Relaxed crystal structures

ScCrO2(OH)2 (Fdd2), relaxed in r2SCAN:
{"group": "Fdd2", "cell": {"a": 10.016, "b": 8.868, "c": 6.156}, "sites": [["Cr", "8a", 0, 0, 0], ["Sc", "8a", 0, 0, 0.5223], ["O", "16b", 0.1712, 0.1214, 0.0135], ["O", "16b", 0.3165, 0.8828, -0.0058], ["H", "16b", 0.2553, 0.9749, -0.0024]]}

ScCrO2F2 (I41md), relaxed in r2SCAN:
{"group": "I4_1md", "cell": {"a": 6.571, "c": 6.31}, "sites": [["Cr", "4a", 0, 0, 0], ["Sc", "4a", 0, 0, 0.5449], ["O", "8b", 0, 0.3006, 0.0248], ["F", "8b", 0, 0.3105, 0.5073]]}

ScCrWO6 (P42nm), relaxed in r2SCAN:
{"group": "P4_2nm", "cell": {"a": 4.669, "c": 9.1}, "sites": [["W", "2a", 0, 0, 0], ["Cr", "2a", 0, 0, 0.3362], ["Sc", "2a", 0, 0, 0.6648], ["O", "4c", 0.2932, 0.2932, 0.9952], ["O", "4c", 0.3, 0.3, 0.3516], ["O", "4c", 0.315, 0.315, 0.665]]}

La2ScCrO6 (C2/c), relaxed in r2SCAN:
{"group": "C2/c", "cell": {"a": 11.18, "b": 11.244, "c": 7.936, "beta": 90.49}, "sites": [["La", "8f", 0.2495, -0.0027, 0.2621], ["La", "4e", 0, 0.2386, 0.25], ["La", "4e", 0, 0.7613, 0.25], ["Cr", "4a", 0, 0, 0], ["Cr", "4d", 0.25, 0.25, 0.5], ["Sc", "4b", 0, 0.5, 0], ["Sc", "4c", 0.25, 0.25, 0], ["O", "4e", 0, 0.9921, 0.25], ["O", "4e", 0, 0.4487, 0.25], ["O", "8f", 0.2732, 0.7799, 0.2443], ["O", "8f", 0.146, 0.8966, 0.9906], ["O", "8f", 0.0982, 0.1451, 0.0038], ["O", "8f", 0.6506, 0.9002, 0.9548], ["O", "8f", 0.6102, 0.1472, 0.0556]]}

CdScCrO4 (P-4m2), relaxed in r2SCAN:
{"group": "P-4m2", "cell": {"a": 6.245, "c": 8.731}, "sites": [["Cd", "1b", 0.5, 0.5, 0], ["Cd", "1d", 0, 0, 0.5], ["Cd", "2g", 0, 0.5, 0.2397], ["Cr", "4j", 0.2478, 0, 0.1191], ["Sc", "4k", 0.2486, 0.5, 0.6314], ["O", "4j", 0.2075, 0, 0.8926], ["O", "4j", 0.2757, 0, 0.3487], ["O", "4k", 0.2049, 0.5, 0.8716], ["O", "4k", 0.2782, 0.5, 0.3883]]}

Mg2ScCr3O8 (C2), relaxed in r2SCAN:
{"group": "C2", "cell": {"a": 8.456, "b": 8.422, "c": 8.414, "beta": 89.28}, "sites": [["Mg", "2a", 0, 0.5004, 0], ["Mg", "2b", 0, 0, 0.5], ["Mg", "4c", 0.7497, 0.2467, 0.2459], ["Cr", "4c", 0.1219, 0.1244, 0.123], ["Cr", "4c", 0.873, 0.8778, 0.1233], ["Cr", "4c", 0.1229, 0.3704, 0.3719], ["Sc", "4c", 0.3712, 0.1213, 0.372], ["O", "4c", 0.8873, 0.114, 0.1118], ["O", "4c", 0.1112, 0.8864, 0.1142], ["O", "4c", 0.1352, 0.3629, 0.1339], ["O", "4c", 0.3583, 0.1392, 0.1251], ["O", "4c", 0.1268, 0.1348, 0.3589], ["O", "4c", 0.8604, 0.8697, 0.3621], ["O", "4c", 0.8859, 0.374, 0.3879], ["O", "4c", 0.6172, 0.108, 0.3791]]}

ScCrO3 (C2), relaxed in r2SCAN:
{"group": "C2", "cell": {"a": 11.01, "b": 10.311, "c": 7.552, "beta": 95.27}, "sites": [["Cr", "4c", 0.0969, 0, 0.9025], ["Cr", "4c", 0.3472, 0.7482, 0.9006], ["Cr", "4c", 0.3453, 0.2484, 0.3974], ["Cr", "4c", 0.5963, 0.0013, 0.4022], ["Sc", "4c", 0.356, 0.2459, 0.8957], ["Sc", "4c", 0.6061, -0.0061, 0.896], ["Sc", "4c", 0.1059, -0.0068, 0.3954], ["Sc", "4c", 0.3566, 0.7458, 0.3967], ["O", "4c", 0.0759, 0.0758, 0.1455], ["O", "4c", 0.5753, 0.0694, 0.1557], ["O", "4c", 0.3266, 0.8256, 0.6567], ["O", "4c", 0.3248, 0.317, 0.6447], ["O", "4c", 0.1777, 0.6731, 0.8428], ["O", "4c", 0.1721, 0.1705, 0.8564], ["O", "4c", 0.9211, 0.918, 0.3399], ["O", "4c", 0.4271, 0.9257, 0.3574], ["O", "2a", 0, 0.8558, 0], ["O", "2a", 0, 0.3373, 0], ["O", "2b", 0, 0.1422, 0.5], ["O", "2b", 0, 0.6518, 0.5], ["O", "4c", 0.246, 0.8977, -0.0072], ["O", "4c", 0.2435, 0.5961, 0.5025]]}

ScCrO2(OH)2 (Cc), relaxed in r2SCAN:
{"group": "Cc", "cell": {"a": 6.149, "b": 8.941, "c": 5.888, "beta": 121.54}, "sites": [["Cr", "4a", 0, 0.8841, 0], ["Sc", "4a", 0.5029, 0.8901, -0.0018], ["O", "4a", 0.1648, 0.9952, 0.3416], ["O", "4a", 0.821, 0.755, 0.6521], ["O", "4a", 0.3311, 0.7539, 0.6353], ["O", "4a", 0.6923, -0.0054, 0.3552], ["H", "4a", 0.2644, 0.8431, 0.5122], ["H", "4a", 0.7665, 0.8448, 0.5312]]}

MnSc2CrO6 (P21/c), relaxed in r2SCAN:
{"group": "P2_1/n", "cell": {"a": 4.947, "b": 5.271, "c": 7.855, "beta": 92.03}, "sites": [["Sc", "4e", 0.9698, 0.069, 0.257], ["Cr", "2c", 0, 0.5, 0], ["Mn", "2b", 0.5, 0, 0], ["O", "4e", 0.1489, 0.4285, 0.2326], ["O", "4e", 0.6887, 0.2984, 0.0689], ["O", "4e", 0.1974, 0.1975, 0.9158]]}

ScCrO2(OH)2 (Fdd2), relaxed in HSE06:
{"group": "Fdd2", "cell": {"a": 10, "b": 8.848, "c": 6.165}, "sites": [["Cr", "8a", 0, 0, 0], ["Sc", "8a", 0, 0, 0.5222], ["O", "16b", 0.1717, 0.1218, 0.0133], ["O", "16b", 0.3162, 0.8826, 0.9941], ["H", "16b", 0.2554, 0.9745, 0.9976]]}
